Relaxed structures: P4/nmm Ba2OTe(001) on I-42d CuBSe2(110)

6 cells of Ba2OTe(001) on 4 of CuBSe2(110), with [100] along [001]; the film is strained by −1.4% and −4.4% in the plane and +1.3% along its normal. The learned potential PET-MAD placed the film on the substrate, for up to three pairs of terminations. DFT then relaxed up to 6 Å on each side of the interface, with the rest of the substrate held and the rest of the film rigid, and the same atoms of each slab alone.

The interface (40 B, 48 Ba, 40 Cu, 24 O, 80 Se and 24 Te atoms), relaxed in r2SCAN+rVV10:
256
Lattice="-7.6281 5.8993 0 -9.1245 -11.7986 0 0 0 51.2" pbc="T T F"
Se -9.991 -10.848 6.873
Se -11.524 -4.949 6.873
Se -5.429 -4.949 6.873
Se -6.962 0.95 6.873
Se -7.804 -8.404 7.527
Se -9.337 -2.504 7.527
Se -3.242 -2.504 7.527
Se -4.775 3.395 7.527
Cu -13.326 -6.086 7.804
Cu -7.231 -6.086 7.804
Cu -8.764 -0.186 7.804
Cu -2.669 -0.186 7.804
B -9.657 -9.237 7.872
B -11.19 -3.338 7.872
B -5.095 -3.338 7.872
B -6.628 2.562 7.872
Cu -9.254 -11.577 9.037
Cu -10.787 -5.678 9.037
Cu -4.691 -5.678 9.037
Cu -6.224 0.221 9.037
Se -10.883 -8.182 9.068
Se -12.416 -2.283 9.068
Se -6.321 -2.283 9.068
Se -7.854 3.617 9.068
B -12.86 -8.861 9.248
B -14.393 -2.961 9.248
B -8.298 -2.961 9.248
B -9.831 2.938 9.248
Se -14.572 -5.032 9.455
Se -8.477 -5.032 9.455
Se -10.009 0.868 9.455
Se -3.914 0.868 9.455
Se -13.753 -7.98 10.948
Se -7.658 -7.98 10.948
Se -9.191 -2.08 10.948
Se -3.096 -2.08 10.948
Cu -9.857 -8.837 11.129
B -13.712 -5.904 11.127
B -7.617 -5.904 11.127
Cu -11.39 -2.938 11.129
Cu -5.294 -2.938 11.129
B -9.15 -0.005 11.127
B -3.055 -0.005 11.127
Cu -6.827 2.962 11.129
Se -11.72 -5.293 11.262
Se -5.625 -5.293 11.262
Se -7.158 0.606 11.262
Se -1.063 0.606 11.262
Se -14.764 -5.298 12.806
Se -8.669 -5.298 12.806
Se -10.202 0.601 12.806
Se -4.106 0.601 12.806
Cu -6.843 -8.849 12.978
B -10.658 -5.899 12.978
B -4.562 -5.899 12.978
Cu -8.376 -2.95 12.978
Cu -2.281 -2.95 12.978
B -6.095 0 12.978
B 0 0 12.978
Cu -3.814 2.95 12.978
Se -10.739 -7.976 13.15
Se -12.272 -2.076 13.15
Se -6.177 -2.076 13.15
Se -7.71 3.823 13.15
Se -9.973 -10.925 14.67
Se -11.506 -5.026 14.67
Se -5.411 -5.026 14.67
Se -6.944 0.874 14.67
B -9.891 -8.849 14.842
Cu -13.705 -5.899 14.842
Cu -7.61 -5.899 14.842
B -11.424 -2.95 14.842
B -5.329 -2.95 14.842
Cu -9.143 0 14.842
Cu -3.048 0 14.842
B -6.862 2.95 14.842
Se -7.902 -8.248 15.014
Se -9.435 -2.348 15.014
Se -3.34 -2.348 15.014
Se -4.873 3.551 15.014
Se -10.95 -8.248 16.535
Se -12.483 -2.348 16.535
Se -6.388 -2.348 16.535
Se -7.92 3.551 16.535
B -6.843 -8.849 16.707
Cu -10.658 -5.899 16.707
Cu -4.562 -5.899 16.707
B -8.376 -2.95 16.707
B -2.281 -2.95 16.707
Cu -6.095 0 16.707
Cu 0 0 16.707
B -3.814 2.95 16.707
Se -14.553 -5.026 16.879
Se -8.458 -5.026 16.879
Se -9.991 0.873 16.879
Se -3.896 0.874 16.879
Se -13.787 -7.976 18.399
Se -7.692 -7.976 18.399
Se -9.225 -2.076 18.399
Se -3.129 -2.076 18.399
Cu -9.891 -8.849 18.571
B -13.705 -5.899 18.571
B -7.61 -5.899 18.571
Cu -11.424 -2.95 18.571
Cu -5.329 -2.95 18.571
B -9.143 0 18.571
B -3.048 0 18.571
Cu -6.862 2.95 18.571
Se -11.716 -5.298 18.743
Se -5.621 -5.298 18.743
Se -7.154 0.601 18.743
Se -1.059 0.601 18.743
Se -14.771 -5.305 20.295
Se -8.679 -5.297 20.285
Se -10.208 0.599 20.278
Se -4.11 0.59 20.284
Cu -12.933 -8.843 20.44
B -10.672 -5.919 20.426
Cu -14.463 -2.945 20.441
B -12.197 -0.025 20.416
B -6.101 -0.029 20.417
B -7.642 5.876 20.428
Cu -8.369 -2.935 20.451
Cu -2.279 -2.934 20.451
Se -10.725 -7.988 20.606
Se -12.257 -2.092 20.601
Se -6.158 -2.098 20.601
Se -7.694 3.805 20.605
Se -9.985 -10.923 22.101
Se -11.511 -5.02 22.102
Se -5.384 -5.034 22.101
Se -6.929 0.86 22.095
B -9.802 -8.845 22.289
B -5.236 -2.951 22.289
B -11.34 -2.937 22.288
B -6.768 2.938 22.286
Se -7.856 -8.113 22.483
Cu -7.735 -5.467 22.543
Se -9.394 -2.215 22.493
Se -3.295 -2.243 22.508
Se -4.825 3.644 22.496
Cu -13.843 -5.563 22.566
Cu -9.291 0.43 22.554
Cu -3.215 0.379 22.585
B -8.141 -3.424 23.543
B -9.663 2.403 23.526
B -3.583 2.418 23.539
B -14.256 -3.374 23.581
Cu -11.847 -0.229 23.824
Cu -5.79 -0.237 23.837
Cu -10.43 -6.127 23.865
Cu -7.45 5.67 23.901
Se -10.892 -8.47 24.008
Se -12.402 -2.557 24.026
Se -6.304 -2.571 24.013
Se -7.852 3.325 23.998
Se -14.73 -4.907 24.666
Se -8.601 -4.939 24.698
Se -10.065 0.941 24.77
Se -4.015 0.971 24.759
Ba -9.459 -9.082 27.439
Ba -10.266 -2.192 27.438
Ba -7.213 1.746 27.426
Ba -13.257 -6.118 27.5
Ba -6.412 -5.109 27.458
Ba -3.406 -1.202 27.468
Te -7.603 5.193 27.786
Te -9.87 -5.634 27.907
Te -13.681 -2.642 27.901
Te -6.843 -1.668 27.851
Te -10.657 1.272 28.007
Te -3.793 2.264 27.971
O -10.252 -2.178 29.847
O -9.484 -9.066 29.865
O -13.294 -6.105 29.911
O -6.443 -5.112 29.887
O -3.396 -1.193 29.871
O -7.222 1.761 29.862
Ba -7.955 -7.096 30.769
Ba -11.775 -4.135 30.788
Ba -4.926 -3.153 30.803
Ba -8.728 -0.218 30.773
Ba -1.876 0.771 30.774
Ba -5.695 3.72 30.783
Ba -11.381 -7.591 30.913
Ba -15.205 -4.63 30.897
Ba -8.351 -3.653 30.887
Ba -12.164 -0.704 30.89
Ba -5.311 0.288 30.883
Ba -9.118 3.225 30.897
O -9.869 -5.619 31.786
O -13.684 -2.67 31.786
O -6.828 -1.686 31.786
O -10.642 1.263 31.786
O -3.786 2.247 31.786
O -7.601 5.196 31.786
Te -9.481 -9.06 33.861
Te -13.295 -6.111 33.861
Te -6.439 -5.128 33.861
Te -10.253 -2.178 33.861
Te -3.398 -1.195 33.861
Te -7.212 1.755 33.861
Ba -9.87 -5.62 34.238
Ba -13.684 -2.67 34.238
Ba -6.828 -1.687 34.238
Ba -10.642 1.263 34.238
Ba -3.787 2.246 34.238
Ba -7.601 5.195 34.238
Ba -9.487 -9.059 37.562
Ba -13.301 -6.109 37.562
Ba -6.445 -5.126 37.562
Ba -10.259 -2.176 37.562
Ba -3.404 -1.193 37.562
Ba -7.218 1.757 37.562
Te -9.872 -5.617 37.939
Te -13.686 -2.668 37.939
Te -6.83 -1.685 37.939
Te -10.644 1.265 37.939
Te -3.789 2.248 37.939
Te -7.603 5.198 37.939
O -9.483 -9.059 40.014
O -13.297 -6.11 40.014
O -6.441 -5.126 40.014
O -10.256 -2.177 40.014
O -3.4 -1.194 40.014
O -7.214 1.756 40.014
Ba -7.967 -7.095 40.888
Ba -11.782 -4.146 40.888
Ba -4.926 -3.162 40.888
Ba -8.74 -0.213 40.888
Ba -1.884 0.77 40.888
Ba -5.699 3.72 40.888
Ba -11.392 -7.586 40.993
Ba -15.206 -4.636 40.993
Ba -8.351 -3.653 40.993
Ba -12.165 -0.703 40.993
Ba -5.309 0.28 40.993
Ba -9.123 3.23 40.993
O -9.866 -5.613 41.89
O -13.68 -2.664 41.89
O -6.824 -1.681 41.89
O -10.638 1.269 41.89
O -3.783 2.252 41.89
O -7.597 5.202 41.89
Te -9.476 -9.053 43.934
Te -13.29 -6.103 43.934
Te -6.435 -5.12 43.934
Te -10.249 -2.17 43.934
Te -3.393 -1.187 43.934
Te -7.208 1.763 43.934
Ba -9.864 -5.613 44.284
Ba -13.678 -2.663 44.284
Ba -6.823 -1.68 44.284
Ba -10.637 1.269 44.284
Ba -3.781 2.253 44.284
Ba -7.595 5.202 44.284

The strained slab of P4/nmm Ba2OTe(001) alone (48 Ba, 24 O and 24 Te atoms), relaxed in r2SCAN+rVV10:
96
Lattice="-7.6281 5.8993 0 -9.1245 -11.7986 0 0 0 30.24" pbc="T T F"
Ba -9.46 -9.073 6.734
Ba -13.274 -6.124 6.735
Ba -6.419 -5.142 6.734
Ba -10.233 -2.192 6.734
Ba -3.378 -1.208 6.733
Ba -7.192 1.743 6.732
Te -9.846 -5.631 7.086
Te -13.66 -2.682 7.084
Te -6.805 -1.698 7.085
Te -10.618 1.251 7.085
Te -3.763 2.234 7.085
Te -7.577 5.184 7.084
O -9.461 -9.072 9.132
O -13.275 -6.123 9.133
O -6.42 -5.14 9.132
O -10.234 -2.19 9.131
O -3.379 -1.207 9.131
O -7.191 1.743 9.131
Ba -7.944 -7.109 10.02
Ba -11.755 -4.161 10.021
Ba -4.901 -3.176 10.02
Ba -8.717 -0.225 10.019
Ba -1.861 0.757 10.018
Ba -5.674 3.706 10.019
Ba -11.371 -7.604 10.145
Ba -15.185 -4.653 10.141
Ba -8.33 -3.668 10.14
Ba -12.146 -0.723 10.142
Ba -5.29 0.263 10.14
Ba -9.103 3.212 10.141
O -9.854 -5.635 11.01
O -13.668 -2.685 11.01
O -6.812 -1.702 11.01
O -10.627 1.248 11.01
O -3.771 2.231 11.01
O -7.585 5.18 11.01
Te -9.465 -9.076 13.085
Te -13.279 -6.127 13.085
Te -6.424 -5.143 13.085
Te -10.238 -2.194 13.085
Te -3.382 -1.21 13.085
Te -7.196 1.739 13.085
Ba -9.854 -5.636 13.462
Ba -13.668 -2.686 13.462
Ba -6.813 -1.703 13.462
Ba -10.627 1.247 13.462
Ba -3.771 2.23 13.462
Ba -7.585 5.18 13.462
Ba -9.471 -9.075 16.786
Ba -13.285 -6.125 16.786
Ba -6.43 -5.142 16.786
Ba -10.244 -2.192 16.786
Ba -3.388 -1.209 16.786
Ba -7.202 1.741 16.786
Te -9.856 -5.633 17.163
Te -13.671 -2.684 17.163
Te -6.815 -1.7 17.163
Te -10.629 1.249 17.163
Te -3.773 2.232 17.163
Te -7.588 5.182 17.163
O -9.468 -9.075 19.238
O -13.282 -6.125 19.238
O -6.426 -5.142 19.238
O -10.24 -2.192 19.238
O -3.385 -1.209 19.238
O -7.199 1.74 19.238
Ba -7.952 -7.111 20.112
Ba -11.766 -4.161 20.112
Ba -4.91 -3.178 20.112
Ba -8.725 -0.229 20.112
Ba -1.869 0.755 20.112
Ba -5.683 3.704 20.112
Ba -11.377 -7.602 20.217
Ba -15.191 -4.652 20.217
Ba -8.335 -3.669 20.217
Ba -12.149 -0.719 20.217
Ba -5.294 0.264 20.217
Ba -9.108 3.214 20.217
O -9.85 -5.629 21.114
O -13.664 -2.679 21.114
O -6.809 -1.696 21.114
O -10.623 1.253 21.114
O -3.767 2.237 21.114
O -7.581 5.186 21.114
Te -9.461 -9.069 23.158
Te -13.275 -6.119 23.158
Te -6.42 -5.136 23.158
Te -10.234 -2.186 23.158
Te -3.378 -1.203 23.158
Te -7.192 1.747 23.158
Ba -9.849 -5.629 23.508
Ba -13.663 -2.679 23.508
Ba -6.807 -1.696 23.508
Ba -10.621 1.254 23.508
Ba -3.766 2.237 23.508
Ba -7.58 5.186 23.508
